Relaxed structures: Fe5Rh3

In Fe5Rh3, a fraction x of the Rh atoms was replaced by Co. Every composition used one cell of 8 atoms with 3 of these sites, and the atoms and the lattice relaxed.

Fe5Rh3 (Im-3m), spin-polarized, relaxed in LDA (our DFT code):
{"group": "Im-3m", "cell": {"a": 5.803}, "sites": [["Fe", "2a", 0, 0, 0], ["Fe", "8c", 0.25, 0.25, 0.25], ["Rh", "6b", 0, 0, 0.5]]}

Fe5Rh3 (Im-3m), spin-polarized, relaxed in r2SCAN (our DFT code):
{"group": "Im-3m", "cell": {"a": 5.928}, "sites": [["Fe", "2a", 0, 0, 0], ["Fe", "8c", 0.25, 0.25, 0.25], ["Rh", "6b", 0, 0, 0.5]]}

Fe5CoRh2 (I4/mmm), spin-polarized, relaxed in LDA (our DFT code):
{"group": "I4/mmm", "cell": {"a": 5.713, "c": 5.75}, "sites": [["Co", "2b", 0, 0, 0.5], ["Fe", "2a", 0, 0, 0], ["Fe", "8f", 0.25, 0.25, 0.25], ["Rh", "4c", 0, 0.5, 0]]}

Fe5CoRh2 (I4/mmm), spin-polarized, relaxed in r2SCAN (our DFT code):
{"group": "I4/mmm", "cell": {"a": 5.858, "c": 5.859}, "sites": [["Co", "2b", 0, 0, 0.5], ["Fe", "2a", 0, 0, 0], ["Fe", "8f", 0.25, 0.25, 0.25], ["Rh", "4c", 0, 0.5, 0]]}

Fe5Co2Rh (I4/mmm), spin-polarized, relaxed in LDA (our DFT code):
{"group": "I4/mmm", "cell": {"a": 5.636, "c": 5.641}, "sites": [["Co", "4c", 0, 0.5, 0], ["Fe", "2a", 0, 0, 0], ["Fe", "8f", 0.25, 0.25, 0.25], ["Rh", "2b", 0, 0, 0.5]]}

Fe5Co2Rh (I4/mmm), spin-polarized, relaxed in r2SCAN (our DFT code):
{"group": "I4/mmm", "cell": {"a": 5.77, "c": 5.778}, "sites": [["Co", "4c", 0, 0.5, 0], ["Fe", "2a", 0, 0, 0], ["Fe", "8f", 0.25, 0.25, 0.25], ["Rh", "2b", 0, 0, 0.5]]}

Fe5Co3 (Im-3m), spin-polarized, relaxed in PBEsol (VASP):
{"group": "Im-3m", "cell": {"a": 5.602}, "sites": [["Co", "6b", 0, 0, 0.5], ["Fe", "2a", 0, 0, 0], ["Fe", "8c", 0.25, 0.25, 0.25]]}

Fe5Co3 (Im-3m), spin-polarized, relaxed in LDA (our DFT code):
{"group": "Im-3m", "cell": {"a": 5.538}, "sites": [["Co", "6b", 0, 0, 0.5], ["Fe", "2a", 0, 0, 0], ["Fe", "8c", 0.25, 0.25, 0.25]]}

Fe5Co3 (Im-3m), spin-polarized, relaxed in r2SCAN (our DFT code):
{"group": "Im-3m", "cell": {"a": 5.671}, "sites": [["Co", "6b", 0, 0, 0.5], ["Fe", "2a", 0, 0, 0], ["Fe", "8c", 0.25, 0.25, 0.25]]}
